Relaxed point defects in Li2Zn2W2O9 (P-3c1)

Each is one defect in a periodic cell, named by the atoms that it adds and removes. Nearby atoms may have rearranged, and its site needn't be the most stable one. Unless it was free, the lattice is the bulk crystal's, which may come from another functional.

One interstitial W atom (Li16O72W17Zn16, charge +6), loosely relaxed in r2SCAN:
121
Lattice="10.2738 0 0 5.1369 8.8974 0 0 0 14.131" pbc="T T T"
W 2.57 1.481 0.039
Li 5.351 3.116 0.249
Li 10.033 3.074 0.248
Li 7.729 7.15 0.249
Li 12.844 7.412 0.193
O 3.476 0.228 1.174
O 1.035 1.321 1.177
O 5.998 1.377 1.202
O 3.203 2.893 1.174
O 11.219 4.498 1.2
O 5.904 7.46 1.206
O 8.693 0.14 1.281
O 8.362 2.94 1.291
O 6.077 4.633 1.286
O 3.484 5.747 1.285
O 8.685 5.763 1.289
O 10.94 7.451 1.283
W 5.215 0.043 2.043
W 7.706 4.445 2.028
W 12.765 4.49 2.043
W 5.137 8.805 2.045
Zn 7.79 1.516 2.889
Zn 5.127 5.835 2.887
Zn 10.198 5.984 2.885
Zn 2.569 1.477 3.395
O 6.602 0.012 3.507
O 9.628 1.253 3.549
O 3.977 4.376 3.548
O 12.092 5.707 3.507
O 4.42 7.617 3.508
O 9.512 7.71 3.548
O 4.451 1.291 3.56
O 7.003 3.191 3.574
O 12.069 3.205 3.56
O 9.143 4.464 3.575
O 6.969 5.685 3.573
O 6.598 8.842 3.563
Zn 12.842 7.411 4.338
Zn 5.183 2.98 4.37
Zn 10.236 2.995 4.369
Zn 7.696 7.363 4.37
W 7.704 4.446 5.134
W 2.575 4.453 5.134
W 10.277 8.882 5.135
W 15.398 8.896 5.136
O 5.886 1.446 5.844
O 3.464 3.078 5.849
O 11.21 4.367 5.844
O 13.567 5.94 5.834
O 6.014 7.519 5.848
O 11.202 7.517 5.839
O 8.64 8.803 5.849
O 13.752 8.779 5.837
O 11.009 1.456 5.851
O 8.652 3.102 5.86
O 6.066 4.296 5.859
O 8.393 5.939 5.86
Li 2.568 1.481 6.617
Li 7.733 1.567 6.809
Li 5.194 5.858 6.809
Li 10.185 5.911 6.811
Li 12.842 7.414 7.152
Li 5.203 2.968 7.268
Li 10.238 3.014 7.267
Li 7.678 7.354 7.266
O 1.607 0.044 8.223
O 4.298 1.366 8.222
O 1.806 3.03 8.222
O 9.367 1.353 8.338
O 7.001 2.951 8.336
O 4.194 4.555 8.327
O 9.35 4.581 8.335
O 6.763 5.801 8.335
O 9.554 7.432 8.327
O 12.012 5.881 8.649
O 11.935 8.889 8.65
O 14.578 7.459 8.651
W 7.705 4.445 9.049
W 0.058 0.099 9.118
W 2.631 4.344 9.116
W 10.157 8.89 9.117
Zn 2.572 1.48 9.297
Zn 7.607 1.538 9.87
Zn 10.272 5.81 9.873
Zn 5.24 5.986 9.873
Zn 12.843 7.412 9.999
O 3.604 0.052 10.562
O 0.81 1.295 10.57
O 3.289 3.091 10.564
O 8.397 3.184 10.621
O 6.269 4.477 10.62
O 8.45 5.674 10.618
O 8.806 0.057 10.737
O 3.353 5.687 10.734
O 10.956 7.592 10.731
O 5.788 1.25 10.778
O 11.433 4.381 10.78
O 5.897 7.703 10.776
Zn 10.205 2.947 11.366
Zn 5.158 3.029 11.368
Zn 7.753 7.361 11.367
Li 2.566 1.477 11.595
W 7.706 4.445 12.185
W 12.897 4.61 12.176
W 10.387 8.768 12.174
W 15.242 8.86 12.177
O 9.573 1.52 12.892
O 6.765 3.097 12.917
O 4.238 4.283 12.889
O 9.346 4.306 12.913
O 7.008 5.937 12.911
O 9.3 7.528 12.886
O 1.667 0.225 13.004
O 4.11 1.327 13.003
O 1.931 2.889 13.005
O 12.144 5.824 13.146
O 14.574 7.596 13.146
O 11.815 8.81 13.146
Li 7.694 1.535 14.001
Li 5.19 5.91 13.996
Li 10.232 5.893 14.001

One interstitial W atom (Li16O72W17Zn16, charge +5, atomic moments summing to 0.9 μB), loosely relaxed in r2SCAN:
121
Lattice="10.2738 0 0 5.1369 8.8974 0 0 0 14.131" pbc="T T T"
W 2.567 1.479 0.042
Li 5.338 3.098 0.245
Li 10.055 3.07 0.245
Li 7.722 7.167 0.246
Li 12.843 7.411 0.208
O 3.222 2.935 1.149
O 3.503 0.185 1.152
O 0.982 1.317 1.151
O 6.012 1.373 1.236
O 11.214 4.514 1.234
O 5.89 7.448 1.237
O 8.66 0.128 1.309
O 8.377 2.948 1.287
O 6.077 4.614 1.283
O 3.494 5.773 1.311
O 8.668 5.772 1.287
O 10.964 7.429 1.311
W 5.187 0.029 2.032
W 7.706 4.444 2.026
W 12.789 4.472 2.032
W 5.138 8.833 2.033
Zn 7.771 1.497 2.87
Zn 5.119 5.86 2.869
Zn 10.224 5.977 2.868
Zn 2.569 1.478 3.408
O 6.593 0.007 3.53
O 12.104 5.702 3.53
O 4.419 7.628 3.53
O 4.45 1.287 3.559
O 9.616 1.253 3.552
O 7.007 3.186 3.574
O 12.074 3.206 3.557
O 3.983 4.386 3.553
O 9.146 4.469 3.575
O 6.963 5.685 3.574
O 9.518 7.699 3.554
O 6.595 8.846 3.559
Zn 12.842 7.412 4.304
Zn 5.182 2.98 4.36
Zn 10.238 2.992 4.359
Zn 7.7 7.365 4.359
W 7.706 4.446 5.131
W 12.846 4.47 5.134
W 10.293 8.88 5.135
W 15.389 8.886 5.135
O 11.01 1.456 5.832
O 3.464 3.079 5.829
O 8.642 8.805 5.831
O 5.888 1.448 5.853
O 8.649 3.101 5.86
O 6.069 4.301 5.86
O 11.211 4.367 5.851
O 8.398 5.936 5.861
O 13.57 5.94 5.858
O 6.018 7.519 5.853
O 11.202 7.516 5.858
O 13.753 8.781 5.858
Li 2.568 1.481 6.613
Li 7.735 1.556 6.819
Li 5.187 5.865 6.821
Li 10.195 5.917 6.821
Li 12.842 7.415 7.155
Li 5.199 2.963 7.267
Li 10.245 3.015 7.266
Li 7.676 7.36 7.266
O 1.609 0.043 8.228
O 4.297 1.368 8.228
O 1.805 3.029 8.228
O 9.368 1.353 8.327
O 7.004 2.953 8.337
O 4.194 4.553 8.319
O 9.349 4.584 8.337
O 6.763 5.8 8.337
O 9.554 7.434 8.318
O 12.009 5.884 8.628
O 4.305 7.454 8.631
O 11.939 8.894 8.632
W 10.325 0.094 9.115
W 2.629 4.354 9.113
W 7.706 4.447 9.053
W 10.165 8.887 9.113
Zn 2.572 1.48 9.317
Zn 7.618 1.529 9.88
Zn 10.276 5.828 9.884
Zn 5.224 5.98 9.882
Zn 12.843 7.412 10.023
O 3.605 0.052 10.558
O 0.81 1.295 10.562
O 3.29 3.091 10.557
O 8.397 3.184 10.623
O 6.27 4.478 10.622
O 8.45 5.674 10.621
O 8.82 0.054 10.718
O 3.342 5.677 10.716
O 10.953 7.607 10.714
O 5.794 1.253 10.764
O 11.426 4.388 10.762
O 5.895 7.694 10.762
Zn 10.21 2.942 11.363
Zn 5.151 3.03 11.363
Zn 7.755 7.366 11.365
Li 2.564 1.478 11.626
W 7.706 4.444 12.19
W 12.877 4.586 12.19
W 10.379 8.794 12.19
W 15.268 8.854 12.191
O 9.557 1.512 12.878
O 6.767 3.095 12.92
O 4.238 4.301 12.874
O 9.344 4.308 12.92
O 7.006 5.934 12.916
O 9.315 7.518 12.87
O 1.646 0.181 12.99
O 4.153 1.331 12.991
O 1.902 2.928 12.986
O 12.135 5.831 13.138
O 14.564 7.586 13.137
O 11.826 8.815 13.139
Li 7.691 1.512 14.014
Li 5.17 5.923 14.009
Li 10.254 5.902 14.013

O in place of one Li atom (Li15O73W16Zn16, charge +1), loosely relaxed in r2SCAN:
120
Lattice="10.2738 0 0 5.1369 8.8974 0 0 0 14.131" pbc="T T T"
Li 5.08 2.895 0.198
O 9.538 3.467 0.164
Li 12.848 7.411 0.242
Li 7.68 7.555 0.181
O 8.416 3.161 0.972
O 6.043 4.585 1.137
O 3.528 0.154 1.248
O 3.264 3.027 1.177
O 8.556 5.883 1.173
O 8.658 0.243 1.264
O 1.02 1.344 1.291
O 6.083 1.404 1.286
O 11.283 4.807 1.343
O 3.571 5.857 1.282
O 5.838 7.452 1.279
O 11.013 7.48 1.259
W 5.149 0.041 1.996
W 10.305 0.059 1.998
W 2.621 4.488 1.993
W 7.567 4.688 2.009
Zn 7.726 1.435 2.81
Zn 2.592 1.5 2.771
Zn 10.365 5.986 2.839
Zn 5.028 6.056 2.828
O 7.056 3.214 3.389
O 1.906 3.231 3.52
O 9.16 4.503 3.489
O 6.946 5.787 3.48
O 1.453 0.024 3.573
O 6.585 0.011 3.575
O 4.426 1.288 3.563
O 9.577 1.33 3.564
O 4.065 4.475 3.552
O 12.194 5.753 3.607
O 9.549 7.661 3.551
O 14.659 7.738 3.568
Zn 10.346 3.017 4.236
Zn 5.186 2.984 4.298
Zn 7.723 7.474 4.396
Zn 12.848 7.455 4.398
W 5.152 0.018 5.12
W 10.29 0.036 5.123
W 7.804 4.415 5.059
W 2.609 4.471 5.116
O 6.12 4.314 5.689
O 3.519 3.097 5.827
O 8.647 3.073 5.846
O 11.222 4.331 5.795
O 8.44 5.907 5.809
O 6.068 7.553 5.835
O 5.875 1.485 5.854
O 11.015 1.498 5.856
O 13.593 5.924 5.893
O 11.195 7.552 5.859
O 8.65 8.787 5.852
O 13.79 8.806 5.857
Li 2.574 1.489 6.85
Li 5.145 5.933 6.818
Li 7.709 1.441 6.906
Li 10.326 5.927 6.871
Li 10.313 2.915 7.242
Li 5.134 2.922 7.3
Li 12.869 7.384 7.336
Li 7.721 7.411 7.367
O 1.841 2.947 8.237
O 1.65 0.081 8.315
O 6.778 0.087 8.326
O 4.229 1.32 8.312
O 9.361 1.319 8.283
O 7.007 2.945 8.317
O 4.198 4.528 8.306
O 9.364 4.513 8.269
O 11.913 5.781 8.3
O 4.453 7.372 8.281
O 9.562 7.378 8.344
O 6.826 5.755 8.401
W 2.543 4.398 9.01
W 5.133 8.864 9.023
W 7.78 4.377 9.055
W 10.281 8.869 9.056
Zn 2.539 1.411 9.818
Zn 5.112 5.89 9.76
Zn 7.721 1.413 9.888
Zn 10.285 5.921 9.853
O 3.226 3.132 10.538
O 13.958 8.795 10.541
O 0.707 1.182 10.574
O 5.868 1.225 10.612
O 8.416 3.151 10.642
O 6.201 4.361 10.644
O 11.357 4.411 10.569
O 3.277 5.646 10.583
O 5.872 7.565 10.595
O 11.003 7.619 10.631
O 8.834 8.867 10.609
O 8.456 5.621 10.69
Zn 4.993 2.863 11.305
Zn 10.277 2.878 11.433
Zn 7.718 7.388 11.354
Zn 12.844 7.356 11.385
W 7.487 4.401 12.122
W 12.813 4.432 12.125
W 5.133 8.799 12.13
W 10.274 8.851 12.182
O 9.461 1.361 12.738
O 11.897 3.051 12.786
O 4.185 4.263 12.836
O 4.443 1.461 12.875
O 6.88 5.881 12.881
O 12.103 5.887 12.903
O 9.32 7.516 12.913
O 14.465 7.464 12.886
O 11.898 8.734 12.929
O 6.753 8.758 12.912
O 6.81 3.062 13.027
O 9.254 4.302 13.029
Li 7.767 1.375 13.902
Li 2.399 1.583 13.93
Li 5.04 5.91 13.929
Li 10.315 5.942 14

O in place of one Li atom (Li15O73W16Zn16, charge -1), loosely relaxed in r2SCAN:
120
Lattice="10.2738 0 0 5.1369 8.8974 0 0 0 14.131" pbc="T T T"
Li 5.156 2.981 0.189
Li 7.692 7.415 0.24
Li 12.825 7.382 0.211
O 5.891 1.349 1.139
O 8.687 0.047 1.178
O 7.916 2.598 1.236
O 3.266 2.98 1.207
O 3.555 5.806 1.24
O 5.883 7.378 1.247
O 11.008 7.436 1.239
O 3.457 0.04 1.266
O 1.009 1.261 1.29
O 9.206 3.342 1.317
O 6.143 4.58 1.251
O 11.274 4.728 1.296
O 8.58 5.889 1.29
W 2.612 4.463 1.982
W 7.775 4.456 2.02
W 5.146 8.857 1.967
W 10.245 8.894 1.954
Zn 2.562 1.474 2.739
Zn 5.186 5.916 2.717
Zn 10.327 5.954 2.773
Zn 7.725 1.442 2.926
O 9.587 1.247 3.528
O 4.412 1.255 3.53
O 1.879 3.205 3.535
O 4.055 4.453 3.538
O 7.028 5.684 3.529
O 4.454 7.627 3.541
O 11.73 8.89 3.509
O 7.036 3.212 3.594
O 9.193 4.504 3.626
O 12.169 5.723 3.579
O 9.572 7.632 3.571
O 6.615 8.871 3.584
Zn 10.307 2.971 4.227
Zn 5.156 2.964 4.298
Zn 7.737 7.396 4.291
Zn 12.882 7.432 4.317
W 2.594 4.462 5.106
W 7.732 4.457 5.141
W 5.192 8.886 5.1
W 10.275 8.896 5.092
O 5.884 1.482 5.79
O 11.005 1.479 5.832
O 3.519 3.091 5.818
O 11.241 4.331 5.845
O 6.085 4.35 5.849
O 11.212 7.554 5.831
O 13.794 8.777 5.78
O 8.646 3.099 5.87
O 13.59 5.918 5.865
O 8.426 5.955 5.858
O 6.074 7.534 5.873
O 8.662 8.803 5.859
Li 2.588 1.497 6.872
Li 7.72 1.476 6.861
Li 5.15 5.932 6.862
Li 10.286 5.947 6.875
Li 10.286 2.973 7.237
Li 5.14 2.982 7.272
Li 7.711 7.413 7.294
Li 12.86 7.407 7.282
O 1.642 0.128 8.299
O 6.776 0.113 8.282
O 4.232 1.362 8.29
O 9.355 1.362 8.262
O 1.86 2.972 8.272
O 6.991 2.973 8.281
O 4.196 4.576 8.3
O 9.345 4.577 8.277
O 6.788 5.8 8.291
O 11.923 5.81 8.29
O 4.432 7.433 8.288
O 9.561 7.429 8.295
W 5.146 0.005 9.024
W 10.273 0.022 9.018
W 7.716 4.441 9.019
W 12.828 4.444 9.026
Zn 5.131 5.937 9.79
Zn 2.554 1.492 9.861
Zn 7.716 1.493 9.862
Zn 10.268 5.917 9.856
O 13.949 8.876 10.549
O 3.685 0.005 10.58
O 5.865 1.248 10.579
O 10.975 1.258 10.574
O 3.318 3.195 10.563
O 8.44 3.21 10.564
O 11.402 4.438 10.573
O 6.247 4.456 10.563
O 8.405 5.73 10.559
O 13.567 5.709 10.583
O 5.861 7.638 10.575
O 10.989 7.634 10.585
Zn 5.145 2.959 11.352
Zn 7.697 7.429 11.359
Zn 12.829 7.412 11.36
Zn 10.267 2.97 11.532
W 2.595 4.462 12.135
W 7.671 4.479 12.118
W 5.128 8.869 12.126
W 10.252 8.889 12.148
O 9.492 1.433 12.793
O 6.778 3.088 12.831
O 11.97 3.075 12.803
O 9.317 4.404 12.794
O 4.404 1.472 12.859
O 4.222 4.34 12.885
O 6.956 5.941 12.875
O 12.12 5.913 12.888
O 9.334 7.539 12.883
O 14.48 7.511 12.858
O 6.754 8.793 12.884
O 11.895 8.768 12.869
Li 7.723 1.424 13.795
Li 2.42 1.553 13.939
Li 5.153 5.945 13.927
Li 10.271 5.782 13.952

O in place of one Li atom (Li15O73W16Zn16, charge -3), loosely relaxed in r2SCAN:
120
Lattice="10.2738 0 0 5.1369 8.8974 0 0 0 14.131" pbc="T T T"
Li 5.274 2.923 0.203
Li 12.741 7.316 0.202
Li 7.677 7.55 0.203
O 8.682 0.119 1.205
O 3.269 3.008 1.214
O 8.606 5.773 1.214
O 3.499 0.054 1.319
O 6.009 1.395 1.322
O 6.033 4.567 1.264
O 3.509 5.84 1.26
O 5.873 7.387 1.265
O 11.051 7.446 1.322
O 0.967 1.312 1.475
O 8.365 2.96 1.476
O 11.226 4.624 1.475
W 2.636 4.462 2.028
W 7.663 4.499 2.03
W 5.116 8.835 2.025
W 10.277 8.896 2.019
Zn 2.575 1.446 2.742
Zn 7.674 1.499 2.744
Zn 10.303 5.95 2.742
Zn 5.139 5.932 2.785
O 4.036 4.449 3.55
O 4.406 7.627 3.548
O 6.595 0.024 3.578
O 9.521 1.23 3.576
O 4.389 1.252 3.578
O 1.884 3.181 3.58
O 6.94 3.218 3.616
O 9.146 4.485 3.582
O 6.973 5.722 3.553
O 12.159 5.73 3.615
O 9.57 7.623 3.577
O 6.587 8.848 3.615
Zn 10.277 2.965 4.12
Zn 5.113 2.949 4.379
Zn 7.737 7.402 4.378
Zn 12.842 7.445 4.376
W 0.028 0.013 5.125
W 5.14 0.001 5.12
W 7.706 4.419 5.127
W 12.818 4.464 5.125
O 5.87 1.471 5.844
O 11.006 1.478 5.846
O 3.507 3.105 5.818
O 8.62 3.073 5.845
O 11.197 4.343 5.847
O 8.402 5.931 5.823
O 11.185 7.529 5.84
O 8.637 8.795 5.841
O 13.781 8.755 5.817
O 6.066 4.343 5.865
O 13.573 5.921 5.861
O 6.05 7.527 5.86
Li 5.137 5.931 6.813
Li 2.618 1.465 7.047
Li 7.668 1.452 7.049
Li 10.266 5.978 7.049
Li 10.275 2.964 7.141
Li 5.143 3.002 7.319
Li 7.673 7.397 7.312
Li 12.872 7.391 7.312
O 9.424 1.373 8.128
O 1.806 3.024 8.126
O 9.32 4.494 8.123
O 4.335 1.391 8.197
O 4.176 4.615 8.227
O 6.759 5.757 8.23
O 4.478 7.421 8.222
O 9.471 7.504 8.192
O 11.881 8.896 8.194
O 1.647 0.075 8.275
O 6.95 2.983 8.286
O 11.951 5.834 8.276
W 10.272 0.058 8.942
W 7.764 4.422 8.948
W 12.789 4.415 8.944
W 10.275 8.894 8.944
Zn 5.138 5.93 9.606
O 3.506 3.214 10.345
O 8.307 5.871 10.347
O 13.879 8.698 10.344
O 3.699 0.124 10.57
O 5.965 1.182 10.572
O 10.839 1.233 10.575
Zn 7.863 1.517 10.647
O 8.493 3.339 10.58
O 11.493 4.318 10.576
O 6.26 4.498 10.602
O 3.333 5.673 10.596
O 5.822 7.617 10.594
O 10.889 7.584 10.571
Zn 2.458 1.597 10.654
Zn 10.231 5.775 10.683
Zn 5.258 2.93 11.209
Zn 12.756 7.323 11.216
Zn 7.677 7.531 11.208
Zn 10.274 2.958 11.586
W 2.876 4.356 12.075
W 7.626 4.755 12.078
W 15.183 8.673 12.074
W 10.275 8.895 12.134
O 8.818 1.029 12.452
O 2.405 2.666 12.454
O 9.323 5.2 12.461
O 4.494 4.368 12.84
O 6.806 6.152 12.84
O 14.382 7.264 12.835
O 8.978 7.895 12.847
O 4.917 1.619 12.851
O 11.788 8.276 12.853
O 1.208 0.112 13.044
O 12.137 5.437 13.038
O 7.198 3.343 13.051
O 10.272 2.966 13.419
Li 1.425 1.971 13.912
Li 8.699 2.223 13.913
Li 10.419 4.697 13.915
Li 5.136 5.93 13.983

O in place of one Li atom (Li15O73W16Zn16, charge +2, atomic moments summing to 0.9 μB), loosely relaxed in r2SCAN:
120
Lattice="10.2738 0 0 5.1369 8.8974 0 0 0 14.131" pbc="T T T"
O 9.562 3.41 0.104
Li 5.074 2.888 0.206
Li 12.873 7.414 0.245
Li 7.681 7.557 0.191
O 8.559 3.187 0.946
O 6.08 4.554 1.135
O 3.253 3.02 1.169
O 8.577 5.884 1.188
O 3.536 0.154 1.255
O 8.653 0.263 1.258
O 1.008 1.347 1.267
O 6.096 1.404 1.289
O 11.231 4.756 1.324
O 3.536 5.838 1.258
O 5.81 7.453 1.274
O 11.022 7.483 1.265
W 5.156 0.046 2.001
W 10.299 0.07 1.99
W 2.586 4.47 1.971
W 7.545 4.754 2.074
Zn 7.721 1.431 2.825
Zn 2.594 1.492 2.766
Zn 10.363 5.998 2.845
Zn 4.952 6.081 2.814
O 7.066 3.231 3.395
O 1.904 3.227 3.505
O 4.055 4.47 3.527
O 9.144 4.509 3.492
O 6.898 5.85 3.453
O 1.441 0.029 3.56
O 6.58 0.015 3.581
O 4.43 1.29 3.564
O 9.571 1.344 3.556
O 12.188 5.747 3.578
O 9.547 7.668 3.554
O 14.634 7.76 3.567
Zn 10.357 3.012 4.241
Zn 5.171 2.99 4.295
Zn 7.729 7.51 4.412
Zn 12.834 7.451 4.405
W 5.155 0.029 5.127
W 10.281 0.036 5.119
W 7.812 4.388 5.08
W 2.609 4.471 5.096
O 6.122 4.316 5.684
O 11.012 1.5 5.842
O 3.518 3.106 5.818
O 11.22 4.33 5.769
O 8.431 5.905 5.788
O 6.063 7.558 5.829
O 5.88 1.49 5.862
O 8.642 3.067 5.891
O 13.587 5.928 5.866
O 11.194 7.558 5.857
O 8.654 8.796 5.859
O 13.79 8.813 5.863
Li 2.576 1.494 6.832
Li 5.129 5.943 6.796
Li 7.711 1.426 6.92
Li 10.341 5.933 6.859
Li 10.329 2.898 7.238
Li 5.129 2.921 7.309
Li 12.858 7.384 7.338
Li 7.722 7.419 7.361
O 1.842 2.949 8.228
O 9.379 4.512 8.25
O 1.645 0.075 8.311
O 6.779 0.081 8.328
O 4.233 1.32 8.317
O 9.363 1.322 8.301
O 4.201 4.528 8.308
O 11.919 5.78 8.293
O 4.449 7.372 8.277
O 7.026 2.949 8.377
O 6.843 5.748 8.432
O 9.564 7.373 8.362
W 2.542 4.397 9.006
W 5.134 8.86 9.026
W 7.824 4.389 9.073
W 10.286 8.87 9.061
Zn 5.095 5.901 9.725
Zn 2.545 1.403 9.786
Zn 7.726 1.419 9.891
Zn 10.3 5.938 9.864
O 3.206 3.129 10.532
O 0.723 1.168 10.573
O 5.876 1.221 10.617
O 11.353 4.419 10.56
O 3.276 5.644 10.582
O 5.868 7.554 10.597
O 11.008 7.622 10.636
O 13.965 8.803 10.552
O 8.839 8.87 10.616
O 8.438 3.165 10.677
O 6.145 4.352 10.692
O 8.452 5.612 10.716
Zn 4.943 2.814 11.311
Zn 7.717 7.401 11.344
Zn 10.322 2.862 11.378
Zn 12.852 7.356 11.368
W 7.421 4.385 12.083
W 12.817 4.441 12.121
W 5.135 8.796 12.133
W 10.271 8.84 12.181
O 9.481 1.37 12.752
O 11.895 3.057 12.775
O 4.18 4.258 12.845
O 4.444 1.448 12.884
O 6.909 5.851 12.924
O 12.099 5.887 12.902
O 9.323 7.504 12.915
O 14.468 7.468 12.894
O 6.756 8.741 12.907
O 11.895 8.716 12.925
O 6.855 3.022 13.036
O 9.295 4.265 13.132
Li 7.716 1.301 13.864
Li 2.401 1.58 13.909
Li 5.03 5.915 13.939
Li 10.368 6.078 14.031

O in place of one Li atom (Li15O73W16Zn16, charge -2, atomic moments summing to 0.8 μB), loosely relaxed in r2SCAN:
120
Lattice="10.2738 0 0 5.1369 8.8974 0 0 0 14.131" pbc="T T T"
Li 5.178 2.911 0.245
Li 12.757 7.382 0.241
Li 7.742 7.485 0.23
O 8.687 0.149 1.172
O 3.284 3.001 1.205
O 8.617 5.77 1.198
O 3.51 0.054 1.307
O 6.029 1.393 1.307
O 6.039 4.568 1.252
O 3.493 5.829 1.252
O 5.855 7.39 1.263
O 11.057 7.445 1.324
O 11.221 4.57 1.436
O 0.976 1.306 1.461
O 8.375 2.976 1.472
W 5.149 0.005 2.014
W 2.634 4.447 2.017
W 7.66 4.509 2.03
W 5.108 8.842 2.021
Zn 10.308 5.95 2.735
Zn 2.571 1.433 2.77
Zn 7.674 1.519 2.801
Zn 5.131 5.937 2.815
O 4.034 4.444 3.539
O 6.973 5.731 3.543
O 14.663 7.638 3.538
O 6.597 0.026 3.578
O 9.524 1.238 3.568
O 4.395 1.253 3.569
O 1.884 3.176 3.569
O 6.938 3.229 3.608
O 9.145 4.493 3.577
O 12.149 5.718 3.589
O 9.574 7.629 3.573
O 6.58 8.846 3.608
Zn 10.276 2.974 4.138
Zn 5.113 2.951 4.377
Zn 7.738 7.409 4.369
Zn 12.831 7.435 4.369
W 0.018 0.014 5.123
W 5.137 0 5.122
W 7.708 4.433 5.124
W 12.817 4.46 5.114
O 5.863 1.475 5.84
O 11.001 1.481 5.841
O 3.501 3.106 5.819
O 8.618 3.081 5.841
O 11.193 4.342 5.835
O 8.4 5.942 5.825
O 13.568 5.924 5.84
O 11.185 7.531 5.844
O 8.632 8.797 5.84
O 13.775 8.766 5.823
O 6.066 4.353 5.855
O 6.036 7.527 5.854
Li 5.137 5.928 6.785
Li 2.619 1.473 7.023
Li 7.666 1.461 7.028
Li 10.271 5.99 7.032
Li 10.275 2.974 7.134
Li 5.142 3.001 7.307
Li 7.684 7.407 7.297
Li 12.863 7.416 7.305
O 9.426 1.385 8.148
O 1.81 3.037 8.132
O 9.318 4.51 8.121
O 6.748 0.019 8.215
O 4.328 1.404 8.218
O 4.182 4.619 8.229
O 6.762 5.778 8.239
O 9.475 7.514 8.212
O 1.648 0.079 8.253
O 6.949 2.999 8.269
O 11.96 5.845 8.273
O 4.467 7.436 8.25
W 10.289 0.071 8.944
W 7.76 4.431 8.937
W 12.796 4.428 8.941
W 5.137 0.012 8.957
Zn 5.138 5.936 9.593
O 3.496 3.245 10.382
O 8.304 5.856 10.379
O 13.915 8.722 10.395
O 3.707 0.123 10.6
O 5.963 1.199 10.594
O 10.885 1.24 10.57
Zn 7.861 1.508 10.593
O 8.486 3.316 10.552
O 11.476 4.347 10.566
O 6.252 4.492 10.606
O 3.329 5.703 10.606
O 5.847 7.617 10.603
O 10.902 7.6 10.588
Zn 2.496 1.613 10.655
Zn 10.222 5.808 10.659
Zn 5.243 2.931 11.243
Zn 12.764 7.361 11.218
Zn 7.708 7.523 11.235
Zn 10.284 2.996 11.458
W 2.858 4.417 12.08
W 7.606 4.704 12.07
W 15.256 8.673 12.075
W 5.157 0.005 12.158
O 9.35 5.026 12.436
O 8.965 1.116 12.47
O 2.295 2.75 12.468
O 4.825 1.612 12.863
O 4.456 4.392 12.874
O 6.853 6.106 12.873
O 14.426 7.309 12.859
O 9.071 7.804 12.855
O 11.857 8.379 12.851
O 1.332 0.06 13.001
O 7.152 3.272 13.006
O 12.084 5.491 13.02
O 10.161 2.718 13.35
Li 1.552 1.832 13.91
Li 8.407 2.018 14.007
Li 10.316 4.742 13.978
Li 5.15 5.925 14.031

O in place of one Zn atom (Li16O73W16Zn15, charge -2), loosely relaxed in r2SCAN:
120
Lattice="10.2738 0 0 5.1369 8.8974 0 0 0 14.131" pbc="T T T"
Li 5.181 2.967 0.243
Li 12.863 7.445 0.156
Li 7.701 7.401 0.277
Li 10.298 2.969 0.393
O 8.639 0.114 1.133
O 3.327 3.014 1.117
O 3.479 5.872 1.055
O 3.544 0.08 1.243
O 0.93 1.321 1.241
O 6.065 1.333 1.23
O 6.073 4.566 1.224
O 8.651 5.778 1.232
O 5.859 7.425 1.239
O 11.039 7.416 1.175
O 8.405 2.956 1.296
O 11.243 4.552 1.285
W 2.691 4.507 1.885
W 7.691 4.461 2.003
W 10.342 8.848 1.974
W 15.35 8.879 1.969
Zn 2.589 1.283 2.655
Zn 10.257 5.796 2.839
Zn 7.732 1.524 2.905
Zn 5.155 5.955 2.875
O 2.093 3.053 3.368
O 4.026 4.466 3.386
O 9.547 1.145 3.511
O 4.432 1.229 3.527
O 12.108 5.643 3.482
O 6.94 5.717 3.504
O 9.564 7.59 3.51
O 14.631 7.605 3.454
O 6.58 8.861 3.547
O 11.741 8.858 3.523
O 6.915 3.171 3.552
O 8.994 4.474 3.572
O 11.158 3.341 4.134
Zn 5.043 3.022 4.308
Zn 7.672 7.367 4.309
Zn 12.873 7.356 4.332
W 10.262 0.109 5.077
W 7.759 4.372 5.106
W 12.566 4.372 5.094
W 10.239 8.896 5.076
O 6.03 4.311 5.737
O 13.448 5.901 5.698
O 5.989 7.527 5.732
O 3.391 3.078 5.759
O 11.149 7.539 5.821
O 8.612 8.76 5.822
O 13.754 8.802 5.807
O 5.818 1.445 5.852
O 8.377 5.898 5.86
O 11.002 1.381 6.029
O 8.527 3.069 6.003
O 11.26 4.499 6.273
Li 5.03 5.9 6.522
Li 7.692 1.442 6.849
Li 2.562 1.506 6.822
Li 10.192 5.987 6.91
Li 10.252 2.972 7.124
Li 5.148 3.019 7.198
Li 7.598 7.406 7.19
Li 12.821 7.353 7.177
O 1.629 0.101 8.33
O 6.754 0.113 8.293
O 4.211 1.368 8.294
O 9.33 1.363 8.347
O 4.187 4.567 8.264
O 6.77 5.815 8.34
O 4.395 7.434 8.29
O 9.535 7.438 8.306
O 1.848 2.967 8.363
O 6.962 2.979 8.352
O 9.323 4.594 8.377
O 11.933 5.866 8.414
W 5.124 0.011 9.03
W 2.574 4.458 9.044
W 15.394 8.89 9.038
W 7.682 4.455 9.074
Zn 2.549 1.492 9.808
Zn 7.706 1.496 9.831
Zn 5.137 5.936 9.769
Zn 10.27 5.925 9.849
O 3.681 0.016 10.598
O 8.813 0.002 10.603
O 5.86 1.264 10.589
O 10.986 1.259 10.608
O 3.301 3.197 10.596
O 8.426 3.202 10.636
O 11.394 4.444 10.622
O 6.253 4.466 10.63
O 3.315 5.698 10.595
O 8.424 5.719 10.639
O 5.848 7.641 10.592
O 10.988 7.648 10.598
Zn 12.841 7.406 11.341
Zn 5.14 2.97 11.377
Zn 10.273 2.97 11.402
Zn 7.695 7.432 11.372
W 5.137 0.001 12.152
W 10.273 0.013 12.155
W 2.574 4.445 12.151
W 7.71 4.459 12.192
O 4.422 1.482 12.876
O 9.558 1.48 12.894
O 6.791 3.097 12.915
O 11.935 3.09 12.896
O 4.215 4.338 12.864
O 9.341 4.34 12.927
O 6.99 5.933 12.92
O 12.124 5.93 12.858
O 9.36 7.549 12.896
O 14.491 7.544 12.865
O 6.777 8.781 12.878
O 11.91 8.79 12.877
Li 2.574 1.509 13.923
Li 7.719 1.496 14.01
Li 10.309 5.91 14.002
Li 5.152 5.963 13.979
